Relaxed crystal structures

LiCe2HO3 (Immm), relaxed in r2SCAN:
{"group": "Immm", "cell": {"a": 3.512, "b": 3.737, "c": 12.729}, "sites": [["Li", "2a", 0, 0, 0], ["Ce", "4i", 0, 0, 0.363], ["O", "2d", 0.5, 0, 0.5], ["O", "4i", 0, 0, 0.1769], ["H", "2b", 0, 0.5, 0.5]]}

Li3VO3 (R3m), relaxed in r2SCAN:
{"group": "R3m", "cell": {"a": 3.025, "c": 23.183}, "sites": [["O", "3a", 0, 0, 0], ["V", "3a", 0, 0, 0.3748], ["O", "3a", 0, 0, 0.7597], ["Li", "3a", 0, 0, 0.1349], ["Li", "3a", 0, 0, 0.8685], ["Li", "3a", 0, 0, 0.5956], ["O", "3a", 0, 0, 0.2166]]}

Li2Ti2CO2 (R-3m), relaxed in r2SCAN:
{"group": "R-3m", "cell": {"a": 3.066, "c": 23.287}, "sites": [["C", "3a", 0, 0, 0], ["Ti", "6c", 0, 0, 0.3817], ["O", "6c", 0, 0, 0.2243], ["Li", "6c", 0, 0, 0.1362]]}

Li2TiVN3 (R3m), relaxed in r2SCAN:
{"group": "R3m", "cell": {"a": 3.012, "c": 23.372}, "sites": [["N", "3a", 0, 0, 0], ["V", "3a", 0, 0, 0.3854], ["N", "3a", 0, 0, 0.7668], ["Li", "3a", 0, 0, 0.1346], ["Li", "3a", 0, 0, 0.8628], ["Ti", "3a", 0, 0, 0.6159], ["N", "3a", 0, 0, 0.2337]]}

Li2Ti2ON2 (R3m), relaxed in r2SCAN:
{"group": "R3m", "cell": {"a": 3.036, "c": 23.32}, "sites": [["N", "3a", 0, 0, 0], ["Ti", "3a", 0, 0, 0.3805], ["O", "3a", 0, 0, 0.7719], ["Li", "3a", 0, 0, 0.1375], ["Li", "3a", 0, 0, 0.8645], ["Ti", "3a", 0, 0, 0.6145], ["N", "3a", 0, 0, 0.2304]]}

Li2Ti2ON2 (R-3m), relaxed in r2SCAN:
{"group": "R-3m", "cell": {"a": 3.061, "c": 23.36}, "sites": [["O", "3a", 0, 0, 0], ["Ti", "6c", 0, 0, 0.3868], ["N", "6c", 0, 0, 0.233], ["Li", "6c", 0, 0, 0.137]]}

Li2MgTiO3 (R3m), relaxed in r2SCAN:
{"group": "R3m", "cell": {"a": 3.014, "c": 23.659}, "sites": [["O", "3a", 0, 0, 0], ["Ti", "3a", 0, 0, 0.3915], ["O", "3a", 0, 0, 0.7829], ["Li", "3a", 0, 0, 0.1437], ["Li", "3a", 0, 0, 0.8695], ["Mg", "3a", 0, 0, 0.6169], ["O", "3a", 0, 0, 0.2322]]}

Li3O(NO2) (Amm2), relaxed in r2SCAN:
{"group": "Amm2", "cell": {"a": 3.958, "b": 6.119, "c": 5.307}, "sites": [["O", "2a", 0, 0, 0], ["Li", "2b", 0.5, 0, 0.0109], ["Li", "4d", 0, 0.2508, 0.2501], ["N", "2b", 0.5, 0, 0.5416], ["O", "4e", 0.5, 0.172, 0.4104]]}

Li2Ti2CO2 (R-3m), relaxed in r2SCAN:
{"group": "R-3m", "cell": {"a": 3.008, "c": 24.116}, "sites": [["C", "3a", 0, 0, 0], ["Ti", "6c", 0, 0, 0.3825], ["O", "6c", 0, 0, 0.11], ["Li", "6c", 0, 0, 0.1966]]}

Li2Ti2CO2 (P-3m1), relaxed in r2SCAN:
{"group": "P-3m1", "cell": {"a": 3.013, "c": 8.168}, "sites": [["C", "1a", 0, 0, 0], ["Ti", "2d", "1/3", "2/3", 0.1405], ["O", "2d", "2/3", "1/3", 0.3242], ["Li", "2d", "1/3", "2/3", 0.4227]]}

Li3NbO3 (P-6m2), relaxed in r2SCAN:
{"group": "P-6m2", "cell": {"a": 3.003, "c": 8.603}, "sites": [["Li", "1a", 0, 0, 0], ["Li", "2h", "1/3", "2/3", 0.2049], ["Nb", "1f", "2/3", "1/3", 0.5], ["O", "1c", "1/3", "2/3", 0], ["O", "2g", 0, 0, 0.349]]}
